Relaxed structures from a DFT study of a C dangling bond (backed by three Si) near the interface of SiO2 on the polar faces of 4H-SiC (model 4)

They can include metastable forms and reference structures, such as a clean host or a free molecule. Learned potentials proposed many of the starting structures, and made any amorphous part.

A reaction's end (C92H9O62Si118, net moment 1 μB), relaxed in HSE06:
281
Lattice="11.0972 0 0 -0.4268 11.089 0 -0.2095 -0.4619 25.8273" pbc="T T T"
C 10.211 9.216 0.565
C 1.646 0.393 0.733
C 9.737 1.119 0.737
C 6.713 1.905 0.705
C 0.752 3.32 0.743
C 8.884 4.12 0.659
C 7.176 9.959 0.684
C 3.771 2.566 0.845
C 5.93 4.702 0.816
C -0.051 6.279 0.769
C 8.043 7.028 0.807
C 5.069 7.742 0.85
C 2.185 8.564 0.767
C 4.181 10.66 0.764
C 2.932 5.522 0.933
Si 6.318 0.143 1.275
Si 8.451 2.369 1.313
Si 1.666 6.798 1.304
Si 9.766 7.521 1.321
Si 0.803 9.745 1.323
Si 8.917 10.456 1.271
Si 3.351 0.834 1.396
Si 0.346 1.6 1.368
Si 2.47 3.792 1.374
Si 10.591 4.568 1.36
Si 7.63 5.3 1.394
Si 4.657 6.002 1.354
Si 6.771 8.239 1.399
Si 5.446 3.048 1.532
Si 3.838 8.968 1.537
C 6.352 0.123 3.209
C 8.472 2.347 3.224
C 1.659 6.792 3.231
C 9.765 7.523 3.227
C 0.795 9.723 3.225
C 8.912 10.458 3.193
C 3.357 0.84 3.282
C 0.363 1.593 3.252
C 2.49 3.798 3.277
C 10.603 4.556 3.25
C 7.628 5.29 3.278
C 4.664 6.013 3.27
C 6.779 8.255 3.279
C 5.479 3.054 3.363
C 3.809 8.982 3.366
Si 1.643 0.358 3.878
Si 9.749 1.1 3.852
Si 6.783 1.828 3.896
Si 3.762 2.565 3.924
Si 0.781 3.319 3.882
Si 8.906 4.058 3.885
Si 5.929 4.793 3.92
Si 2.934 5.538 3.86
Si -0.054 6.29 3.856
Si 8.064 7.022 3.883
Si 5.088 7.738 3.922
Si 2.074 8.498 3.894
Si 10.185 9.237 3.858
Si 7.205 9.982 3.86
Si 4.231 10.722 3.907
C 9.752 1.099 5.75
C -0.056 6.281 5.748
C 10.184 9.24 5.75
C 1.647 0.361 5.763
C 6.783 1.833 5.782
C 3.778 2.572 5.794
C 0.786 3.317 5.763
C 8.907 4.052 5.77
C 5.928 4.795 5.792
C 2.932 5.54 5.751
C 8.058 7.016 5.769
C 5.077 7.75 5.793
C 2.072 8.499 5.773
C 7.203 9.982 5.756
C 4.226 10.72 5.785
Si 8.057 0.606 6.411
Si 5.074 1.347 6.42
Si 2.067 2.091 6.4
Si 10.182 2.82 6.403
Si 7.207 3.559 6.415
Si 4.211 4.305 6.393
Si 1.223 5.045 6.377
Si 9.336 5.779 6.39
Si 6.35 6.519 6.414
Si 3.359 7.261 6.394
Si 0.364 8.006 6.39
Si 8.479 8.746 6.389
Si 5.502 9.483 6.412
Si 2.51 10.225 6.398
Si 10.608 10.963 6.388
C -0.059 -0.118 8.28
C 8.055 0.607 8.306
C 5.076 1.343 8.311
C 2.073 2.1 8.283
C 10.184 2.818 8.305
C 7.209 3.56 8.31
C 4.217 4.299 8.271
C 1.223 5.043 8.261
C 9.33 5.777 8.279
C 6.338 6.519 8.295
C 3.359 7.261 8.279
C 0.364 8.006 8.282
C 8.475 8.745 8.281
C 5.501 9.484 8.309
C 2.512 10.227 8.286
Si 1.656 0.378 8.893
Si 9.754 1.093 8.941
Si 6.78 1.839 8.944
Si 3.788 2.579 8.896
Si 0.793 3.332 8.916
Si 8.918 4.057 8.936
Si 5.917 4.789 8.911
Si 2.935 5.525 8.879
Si -0.056 6.267 8.884
Si 8.044 7.013 8.892
Si 5.061 7.759 8.921
Si 2.083 8.497 8.893
Si 10.18 9.25 8.895
Si 7.209 9.976 8.94
Si 4.215 10.707 8.941
C 2.939 5.51 10.744
C 1.663 0.391 10.761
C 9.748 1.089 10.846
C 6.781 1.841 10.839
C 3.792 2.573 10.764
C 0.792 3.339 10.812
C 8.923 4.062 10.838
C 5.91 4.782 10.793
C -0.051 6.266 10.755
C 8.037 7.011 10.758
C 5.057 7.762 10.813
C 2.083 8.493 10.769
C 10.185 9.255 10.772
C 7.21 9.978 10.84
C 4.214 10.701 10.846
Si 1.668 6.746 11.347
Si 9.762 7.51 11.322
Si 3.368 0.878 11.431
Si 0.368 1.605 11.408
Si 5.47 3.056 11.441
Si 2.525 3.784 11.411
Si 7.613 5.285 11.412
Si 4.625 6.023 11.392
Si 6.776 8.249 11.429
Si 0.811 9.753 11.354
Si 6.353 0.117 11.48
Si 8.486 2.343 11.489
Si 10.628 4.582 11.493
Si 3.761 8.973 11.482
Si 8.915 10.443 11.519
C 9.755 7.508 13.136
C 1.704 6.691 13.186
C 0.853 9.803 13.193
C 3.407 1.036 13.347
C 0.353 1.611 13.263
C 2.644 3.659 13.311
C 7.573 5.272 13.292
C 4.604 6.027 13.26
C 6.783 8.241 13.318
C 6.351 0.119 13.378
C 8.468 2.356 13.41
C 5.309 3.007 13.356
C 10.658 4.609 13.493
C 3.736 8.973 13.453
C 8.924 10.41 13.543
C 3.781 2.573 13.771
Si 8.105 7.011 13.814
Si 1.673 0.423 13.861
Si 5.818 4.771 13.884
Si 2.937 5.456 13.868
Si 0.008 6.479 13.922
Si 5.091 7.704 13.923
Si 1.904 8.423 13.915
Si 10.356 9.102 13.929
Si 9.785 1.105 13.996
Si 6.732 1.86 14.001
Si 0.867 3.283 13.953
Si 8.871 4.113 14.013
Si 4.19 10.754 13.967
Si 7.136 9.934 14.061
H 3.764 2.588 14.862
C 0.388 8.011 15.134
O 8.444 6.973 15.423
O 1.5 0.448 15.507
O 5.652 4.893 15.512
O 2.806 5.431 15.499
O 5.366 7.495 15.537
O 10.061 1.209 15.626
O 6.919 1.918 15.63
O 0.887 3.018 15.594
O 8.612 4.35 15.635
O 4.242 10.668 15.609
O 6.75 9.854 15.685
Si 0.474 1.54 16.163
H 0.392 8.066 16.215
Si 8.457 5.742 16.48
Si 5.605 6.197 16.491
Si 5.437 10.207 16.61
Si 2.889 5.492 17.108
Si 6.711 1.843 17.226
O 7.041 6.017 17.276
O 9.779 5.735 17.396
O 1.439 6.098 17.532
O 4.299 6.258 17.454
O 6.245 0.35 17.567
O 5.505 2.851 17.565
O 0.575 1.467 17.75
O 4.848 9.199 17.759
O 3.189 4.107 17.89
O 7.999 2.028 18.203
Si -0.03 6.202 18.233
Si 4.462 3.431 18.643
O -0.374 7.753 18.575
O 10.51 10.387 19.102
Si 0.24 0.879 19.21
Si 4.556 9.615 19.313
O 3.913 -0.269 19.475
O 3.748 2.288 19.485
O 0.044 5.232 19.547
Si -0.027 8.956 19.597
O 5.395 4.313 19.655
O 1.574 8.975 19.722
O 10.104 1.765 19.791
Si 8.487 1.966 19.762
O 5.925 9.993 20.024
O 1.58 0.948 20.119
Si 3.199 0.978 20.199
O 4.008 8.35 20.172
O 2.244 6.44 20.255
O 7.915 3.373 20.372
Si 2.512 8.004 20.609
O 7.934 0.761 20.709
Si 6.443 3.909 20.836
Si 1.053 5.452 20.775
O 8.219 9.275 20.944
O 10.562 8.548 21.078
Si 7.041 10.354 21.089
O 1.726 4.152 21.47
O 5.798 2.645 21.603
O 8.617 6.766 21.739
O 3.652 1.106 21.761
O 6.575 5.179 21.823
Si 9.153 8.29 21.8
O 0.339 6.221 22.006
O 2.118 8.225 22.181
Si 4.567 2.195 22.521
O 6.54 10.11 22.616
Si 7.507 6.126 22.733
O 3.76 3.531 22.94
Si 2.411 4.385 22.944
Si 1.341 7.049 23.001
O 2.539 5.973 23.284
O 6.682 7.427 23.339
O 9.192 8.613 23.401
Si 6.256 8.969 23.737
O 5.207 1.576 23.885
O 8.214 5.171 23.885
H 4.714 6.057 23.943
O 4.648 9.035 23.975
O 0.997 1.447 24.139
O 7.679 2.532 24.072
O 10.138 3.291 24.116
O -0.019 10.085 24.101
O 2.974 -0.339 24.172
O 1.514 3.937 24.186
H 5.033 5.449 24.219
O 0.315 7.495 24.169
Si 10.368 8.707 24.521
Si 8.654 3.739 24.588
Si 1.479 0.019 24.706
Si 0.478 2.858 24.728
Si 6.292 2.259 24.875
Si 3.469 9.626 24.899
O 7.037 9.464 25.071
O 2.45 8.341 25.227
O 5.786 3.811 25.255
H 9.539 0.67 25.466
H -0.268 5.804 25.503
H 7.792 6.557 25.544
H 3.63 2.113 25.58
H 4.805 7.308 25.589

A reaction's end (C92H9O62Si118, net moment 1 μB), relaxed in HSE06:
281
Lattice="11.0972 0 0 -0.4268 11.089 0 -0.2095 -0.4619 25.8273" pbc="T T T"
C 10.218 9.21 0.565
C 1.648 0.39 0.733
C 9.741 1.121 0.735
C 6.713 1.911 0.704
C 0.763 3.327 0.73
C 8.885 4.121 0.661
C 7.179 9.959 0.682
C 3.772 2.571 0.849
C 5.926 4.709 0.824
C 2.947 5.532 0.796
C -0.039 6.279 0.779
C 8.048 7.028 0.809
C 2.188 8.561 0.778
C 4.183 10.662 0.765
C 5.073 7.739 0.855
Si 6.32 0.146 1.272
Si 8.453 2.37 1.312
Si 1.685 6.789 1.325
Si 9.773 7.518 1.325
Si 0.807 9.742 1.327
Si 8.922 10.455 1.267
Si 3.352 0.838 1.396
Si 0.353 1.605 1.363
Si 2.481 3.815 1.373
Si 10.595 4.568 1.356
Si 7.63 5.302 1.393
Si 4.649 6.003 1.376
Si 6.775 8.239 1.399
Si 5.448 3.052 1.535
Si 3.843 8.97 1.539
C 6.355 0.125 3.207
C 0.368 1.596 3.248
C 8.475 2.348 3.223
C 10.607 4.556 3.248
C 1.667 6.789 3.235
C 9.769 7.523 3.231
C 0.799 9.722 3.228
C 8.916 10.458 3.191
C 3.359 0.843 3.281
C 2.494 3.81 3.269
C 7.629 5.292 3.279
C 4.661 6.014 3.277
C 6.782 8.256 3.28
C 5.482 3.056 3.366
C 3.813 8.984 3.369
Si 9.754 1.101 3.849
Si 1.646 0.359 3.877
Si 6.786 1.83 3.896
Si 3.763 2.571 3.922
Si 0.787 3.323 3.879
Si 8.908 4.059 3.884
Si 5.93 4.796 3.922
Si 2.937 5.54 3.874
Si -0.048 6.289 3.857
Si 8.067 7.023 3.884
Si 5.091 7.739 3.925
Si 2.079 8.497 3.897
Si 10.188 9.237 3.859
Si 7.208 9.984 3.858
Si 4.235 10.725 3.907
C 9.756 1.101 5.747
C -0.053 6.282 5.749
C 1.65 0.362 5.763
C 6.786 1.834 5.782
C 3.78 2.575 5.793
C 0.79 3.318 5.762
C 8.91 4.053 5.769
C 5.931 4.797 5.794
C 2.935 5.54 5.759
C 8.061 7.018 5.77
C 5.08 7.751 5.795
C 2.076 8.5 5.775
C 10.187 9.241 5.75
C 7.206 9.983 5.755
C 4.229 10.722 5.785
Si 8.061 0.607 6.41
Si 5.076 1.349 6.419
Si 2.07 2.092 6.4
Si 10.186 2.821 6.402
Si 7.21 3.561 6.415
Si 4.215 4.305 6.396
Si 1.224 5.045 6.38
Si 9.339 5.78 6.39
Si 6.353 6.521 6.415
Si 3.363 7.264 6.397
Si 0.367 8.007 6.391
Si 8.481 8.748 6.389
Si 5.506 9.485 6.412
Si 2.513 10.227 6.397
Si 10.611 10.965 6.387
C -0.056 -0.117 8.279
C 8.058 0.608 8.306
C 5.078 1.345 8.31
C 2.076 2.101 8.283
C 10.188 2.819 8.304
C 7.212 3.561 8.31
C 4.22 4.3 8.273
C 1.226 5.043 8.262
C 9.333 5.778 8.28
C 6.341 6.52 8.296
C 3.362 7.262 8.281
C 0.367 8.007 8.283
C 8.477 8.747 8.281
C 5.504 9.485 8.309
C 2.515 10.228 8.286
Si 1.659 0.379 8.893
Si 9.757 1.094 8.941
Si 6.783 1.84 8.944
Si 3.79 2.58 8.897
Si 0.796 3.332 8.917
Si 8.921 4.058 8.935
Si 5.92 4.79 8.912
Si 2.938 5.526 8.88
Si -0.053 6.268 8.885
Si 8.047 7.014 8.892
Si 5.064 7.76 8.921
Si 2.085 8.498 8.894
Si 10.183 9.251 8.895
Si 7.212 9.978 8.939
Si 4.218 10.709 8.94
C 2.942 5.511 10.745
C 1.666 0.392 10.761
C 9.751 1.09 10.846
C 6.784 1.842 10.839
C 3.795 2.574 10.765
C 0.795 3.34 10.812
C 8.926 4.063 10.838
C 5.913 4.783 10.793
C -0.048 6.267 10.755
C 8.04 7.012 10.758
C 5.059 7.763 10.813
C 2.085 8.494 10.769
C 10.188 9.257 10.771
C 7.213 9.98 10.84
C 4.216 10.703 10.846
Si 1.67 6.747 11.348
Si 9.765 7.511 11.321
Si 3.37 0.879 11.431
Si 0.371 1.606 11.408
Si 5.473 3.057 11.442
Si 2.527 3.785 11.411
Si 7.616 5.286 11.411
Si 4.628 6.024 11.391
Si 6.778 8.251 11.428
Si 0.814 9.755 11.353
Si 6.356 0.118 11.48
Si 8.488 2.344 11.489
Si 10.631 4.582 11.493
Si 3.763 8.974 11.481
Si 8.918 10.444 11.518
C 9.758 7.509 13.136
C 1.707 6.692 13.187
C 0.855 9.805 13.193
C 3.41 1.037 13.347
C 0.356 1.611 13.263
C 2.646 3.66 13.311
C 7.576 5.273 13.291
C 4.607 6.028 13.259
C 6.784 8.243 13.316
C 6.354 0.12 13.378
C 8.47 2.357 13.41
C 5.312 3.008 13.357
C 10.661 4.609 13.494
C 3.738 8.974 13.452
C 8.927 10.411 13.542
C 3.784 2.574 13.771
Si 8.106 7.013 13.811
Si 1.676 0.423 13.861
Si 5.821 4.772 13.884
Si 2.94 5.456 13.866
Si 0.01 6.48 13.922
Si 5.093 7.706 13.922
Si 1.907 8.424 13.915
Si 10.359 9.103 13.928
Si 9.787 1.106 13.995
Si 6.735 1.86 14.003
Si 0.869 3.283 13.954
Si 8.873 4.114 14.012
Si 4.193 10.755 13.966
Si 7.139 9.935 14.06
H 3.766 2.588 14.863
C 0.39 8.013 15.134
O 8.44 6.978 15.42
O 1.502 0.447 15.507
O 5.657 4.895 15.511
O 2.814 5.427 15.497
O 5.367 7.497 15.535
O 10.062 1.209 15.626
O 6.923 1.919 15.632
O 0.889 3.017 15.596
O 8.613 4.353 15.635
O 4.245 10.666 15.608
O 6.754 9.855 15.684
Si 0.474 1.538 16.163
H 0.395 8.071 16.214
Si 8.457 5.746 16.476
Si 5.607 6.2 16.49
Si 5.44 10.205 16.608
Si 2.895 5.49 17.105
Si 6.715 1.841 17.228
O 7.042 6.02 17.276
O 9.781 5.747 17.387
O 1.443 6.096 17.522
O 4.302 6.258 17.454
O 6.245 0.349 17.567
O 5.51 2.853 17.568
O 0.572 1.459 17.751
O 4.855 9.196 17.757
O 3.193 4.108 17.892
O 8.001 2.023 18.208
Si -0.026 6.211 18.219
Si 4.465 3.429 18.645
O -0.354 7.765 18.559
O 10.503 10.385 19.119
Si 0.24 0.877 19.214
Si 4.566 9.614 19.31
O 3.925 -0.27 19.469
O 3.751 2.284 19.484
O 0.037 5.244 19.534
Si -0.025 8.955 19.601
O 5.397 4.308 19.663
O 1.575 8.996 19.742
O 10.108 1.767 19.796
Si 8.49 1.962 19.767
O 5.94 9.984 20.018
O 1.584 0.944 20.115
Si 3.203 0.973 20.194
O 2.239 6.457 20.233
O 4.012 8.354 20.173
O 7.918 3.369 20.377
Si 2.516 8.011 20.611
O 7.94 0.755 20.715
Si 1.061 5.455 20.749
Si 6.443 3.895 20.842
O 8.235 9.274 20.951
O 10.563 8.509 21.072
Si 7.049 10.344 21.09
O 1.76 4.149 21.405
O 5.805 2.618 21.594
O 8.594 6.756 21.737
O 3.652 1.094 21.758
O 6.562 5.156 21.845
Si 9.153 8.271 21.802
O 0.361 6.191 22.009
O 2.131 8.206 22.188
Si 4.572 2.18 22.515
O 6.539 10.087 22.613
Si 7.496 6.112 22.743
O 3.772 3.527 22.919
Si 2.415 4.362 22.89
Si 1.36 7.024 23.004
O 2.565 5.943 23.28
O 6.657 7.4 23.357
O 9.201 8.582 23.405
Si 6.248 8.955 23.741
O 5.199 1.575 23.889
O 8.22 5.172 23.893
O 4.643 9.031 23.976
O 0.975 1.422 24.137
O 7.659 2.545 24.073
O 10.121 3.268 24.114
O 1.483 3.901 24.097
O -0.006 10.057 24.097
O 2.974 -0.345 24.173
H 4.875 5.771 24.16
O 0.329 7.468 24.169
Si 10.38 8.681 24.523
Si 8.648 3.737 24.593
Si 1.476 0.003 24.707
Si 0.468 2.841 24.712
Si 6.274 2.275 24.879
Si 3.468 9.621 24.904
O 7.036 9.453 25.069
O 2.453 8.332 25.235
O 5.756 3.827 25.255
H 9.541 0.672 25.464
H 2.768 5.078 25.533
H -0.248 5.806 25.512
H 7.799 6.559 25.546
H 3.632 2.117 25.584
H 4.803 7.291 25.59

A reaction's end (C92H7O62Si118, net moment 1 μB), relaxed in HSE06:
279
Lattice="11.0972 0 0 -0.4268 11.089 0 -0.2095 -0.4619 25.8273" pbc="T T T"
C 10.209 9.217 0.565
C 1.641 0.396 0.73
C 9.733 1.122 0.734
C 6.71 1.917 0.699
C 0.751 3.324 0.739
C 8.884 4.123 0.659
C 7.171 9.961 0.676
C 3.768 2.569 0.841
C 5.925 4.71 0.809
C -0.054 6.281 0.768
C 8.041 7.03 0.804
C 5.066 7.737 0.83
C 2.181 8.567 0.765
C 4.178 10.664 0.76
C 2.929 5.524 0.932
Si 6.315 0.15 1.266
Si 8.448 2.373 1.31
Si 1.663 6.801 1.302
Si 9.763 7.523 1.321
Si 0.8 9.748 1.322
Si 8.913 10.457 1.266
Si 3.347 0.838 1.392
Si 0.343 1.604 1.365
Si 2.468 3.795 1.373
Si 10.59 4.571 1.359
Si 7.627 5.303 1.389
Si 4.653 6.004 1.354
Si 6.767 8.24 1.39
Si 5.443 3.055 1.527
Si 3.837 8.968 1.527
C 6.35 0.126 3.202
C 0.36 1.595 3.249
C 8.47 2.349 3.221
C 10.602 4.558 3.249
C 1.656 6.794 3.228
C 9.762 7.525 3.226
C 0.793 9.725 3.223
C 8.909 10.46 3.189
C 3.354 0.842 3.278
C 2.488 3.801 3.275
C 7.625 5.292 3.274
C 4.661 6.015 3.268
C 6.775 8.257 3.272
C 5.477 3.058 3.359
C 3.808 8.983 3.358
Si 9.747 1.101 3.848
Si 1.641 0.36 3.875
Si 6.78 1.831 3.892
Si 3.761 2.567 3.921
Si 0.779 3.32 3.88
Si 8.903 4.06 3.882
Si 5.927 4.796 3.917
Si 2.932 5.54 3.858
Si -0.056 6.292 3.855
Si 8.06 7.024 3.879
Si 5.086 7.741 3.918
Si 2.074 8.499 3.89
Si 10.182 9.239 3.856
Si 7.202 9.985 3.854
Si 4.23 10.723 3.901
C 9.75 1.101 5.746
C 2.931 5.541 5.749
C -0.058 6.283 5.746
C 10.183 9.242 5.747
C 1.646 0.363 5.761
C 6.781 1.834 5.779
C 3.777 2.574 5.791
C 0.785 3.318 5.761
C 8.905 4.053 5.768
C 5.926 4.797 5.789
C 8.056 7.018 5.765
C 5.075 7.751 5.79
C 2.072 8.501 5.769
C 7.201 9.983 5.751
C 4.225 10.721 5.78
Si 8.055 0.607 6.407
Si 5.072 1.348 6.417
Si 2.066 2.092 6.398
Si 10.181 2.821 6.401
Si 7.205 3.561 6.412
Si 4.21 4.306 6.391
Si 1.221 5.046 6.375
Si 9.334 5.781 6.387
Si 6.349 6.521 6.411
Si 3.358 7.263 6.391
Si 0.363 8.007 6.387
Si 8.477 8.748 6.386
Si 5.501 9.484 6.408
Si 2.509 10.227 6.394
Si 10.606 10.965 6.385
C -0.06 -0.117 8.277
C 8.054 0.607 8.303
C 5.075 1.344 8.308
C 2.072 2.101 8.28
C 10.183 2.819 8.303
C 7.208 3.561 8.308
C 4.217 4.3 8.269
C 1.223 5.044 8.259
C 9.329 5.778 8.277
C 6.337 6.52 8.293
C 3.359 7.262 8.277
C 0.363 8.008 8.279
C 8.474 8.746 8.278
C 5.5 9.485 8.306
C 2.511 10.228 8.283
Si 1.655 0.379 8.89
Si 9.753 1.094 8.939
Si 6.779 1.839 8.941
Si 3.787 2.58 8.894
Si 0.792 3.332 8.914
Si 8.917 4.058 8.934
Si 5.916 4.789 8.909
Si 2.934 5.525 8.877
Si -0.057 6.268 8.882
Si 8.043 7.013 8.89
Si 5.06 7.76 8.918
Si 2.082 8.498 8.891
Si 10.179 9.251 8.893
Si 7.208 9.977 8.937
Si 4.215 10.708 8.938
C 2.939 5.51 10.742
C 1.663 0.391 10.758
C 9.747 1.089 10.844
C 6.781 1.841 10.837
C 3.792 2.574 10.762
C 0.792 3.34 10.809
C 8.923 4.062 10.837
C 5.91 4.783 10.791
C -0.051 6.267 10.753
C 8.037 7.011 10.757
C 5.057 7.762 10.812
C 2.083 8.493 10.766
C 10.185 9.256 10.769
C 7.21 9.978 10.838
C 4.213 10.702 10.843
Si 1.668 6.747 11.345
Si 9.762 7.511 11.32
Si 3.368 0.878 11.428
Si 0.368 1.605 11.406
Si 5.47 3.056 11.44
Si 2.525 3.785 11.409
Si 7.613 5.286 11.411
Si 4.625 6.024 11.39
Si 6.776 8.249 11.428
Si 0.811 9.754 11.351
Si 6.353 0.117 11.478
Si 8.485 2.343 11.488
Si 10.628 4.582 11.492
Si 3.761 8.973 11.479
Si 8.915 10.443 11.517
C 9.756 7.508 13.135
C 1.705 6.691 13.184
C 0.853 9.803 13.191
C 3.407 1.036 13.344
C 0.353 1.61 13.261
C 2.644 3.659 13.31
C 7.574 5.272 13.293
C 4.605 6.026 13.259
C 6.784 8.24 13.318
C 6.351 0.119 13.376
C 8.468 2.357 13.409
C 5.309 3.007 13.355
C 10.659 4.609 13.492
C 3.737 8.972 13.451
C 8.924 10.409 13.541
C 3.781 2.573 13.769
Si 8.108 7.011 13.816
Si 1.673 0.422 13.859
Si 5.819 4.771 13.883
Si 2.937 5.456 13.866
Si 0.009 6.479 13.92
Si 5.092 7.704 13.922
Si 1.905 8.423 13.913
Si 10.357 9.102 13.928
Si 9.784 1.105 13.994
Si 6.733 1.859 14.001
Si 0.867 3.282 13.953
Si 8.873 4.113 14.014
Si 4.19 10.754 13.964
Si 7.136 9.934 14.06
H 3.764 2.587 14.861
C 0.389 8.011 15.133
O 8.454 6.971 15.425
O 1.499 0.445 15.505
O 5.654 4.892 15.51
O 2.806 5.433 15.498
O 5.368 7.493 15.536
O 10.059 1.207 15.624
O 6.923 1.917 15.63
O 0.886 3.014 15.595
O 8.622 4.351 15.638
O 4.239 10.67 15.605
O 6.746 9.854 15.684
Si 0.471 1.535 16.162
H 0.394 8.064 16.214
Si 8.465 5.741 16.485
Si 5.608 6.196 16.491
Si 5.431 10.207 16.608
Si 2.893 5.488 17.106
Si 6.715 1.84 17.226
O 7.044 6.016 17.274
O 9.78 5.731 17.416
O 1.441 6.085 17.536
O 4.302 6.256 17.453
O 6.241 0.35 17.565
O 5.512 2.853 17.565
O 0.567 1.454 17.75
O 4.836 9.202 17.757
O 3.195 4.103 17.885
O 8.001 2.019 18.207
Si -0.023 6.197 18.247
Si 4.467 3.429 18.642
O -0.353 7.753 18.575
O 10.512 10.377 19.122
Si 0.24 0.871 19.215
Si 4.568 9.616 19.316
O 3.935 -0.264 19.503
O 3.751 2.286 19.481
O 0.059 5.241 19.573
Si -0.018 8.947 19.61
O 5.398 4.312 19.656
O 1.582 8.987 19.747
O 10.104 1.757 19.797
Si 8.486 1.96 19.768
O 5.957 9.971 20.001
O 1.584 0.947 20.116
Si 3.201 0.985 20.207
O 4.021 8.357 20.183
O 2.258 6.454 20.262
O 7.916 3.37 20.374
Si 2.526 8.014 20.626
O 7.93 0.758 20.718
Si 6.442 3.9 20.838
Si 1.082 5.457 20.793
O 8.253 9.288 20.948
O 10.571 8.506 21.083
Si 7.053 10.341 21.084
O 1.782 4.167 21.481
O 5.798 2.626 21.59
O 8.581 6.768 21.742
O 3.632 1.131 21.774
O 6.558 5.158 21.844
Si 9.157 8.277 21.805
O 0.384 6.206 22.046
O 2.141 8.226 22.201
Si 4.572 2.203 22.527
O 6.536 10.068 22.602
Si 7.486 6.114 22.747
O 3.804 3.558 22.965
Si 2.45 4.401 22.964
Si 1.383 7.048 23.036
O 2.598 5.985 23.331
O 6.628 7.382 23.376
O 9.193 8.587 23.408
Si 6.238 8.948 23.739
O 5.214 1.577 23.886
O 8.218 5.176 23.892
O 4.634 9.042 23.971
O 0.982 1.448 24.135
O 7.678 2.545 24.073
O 10.144 3.308 24.114
O -0.026 10.083 24.098
O 2.965 -0.331 24.169
O 1.53 3.935 24.182
O 0.33 7.494 24.183
Si 10.372 8.699 24.524
Si 8.658 3.745 24.591
Si 1.468 0.021 24.702
Si 0.482 2.866 24.723
Si 6.286 2.284 24.872
Si 3.461 9.635 24.896
O 7.028 9.455 25.063
O 5.769 3.84 25.239
O 2.445 8.347 25.225
H 9.536 0.675 25.463
H -0.271 5.805 25.502
H 7.795 6.56 25.541
H 3.626 2.119 25.577
H 4.798 7.292 25.566
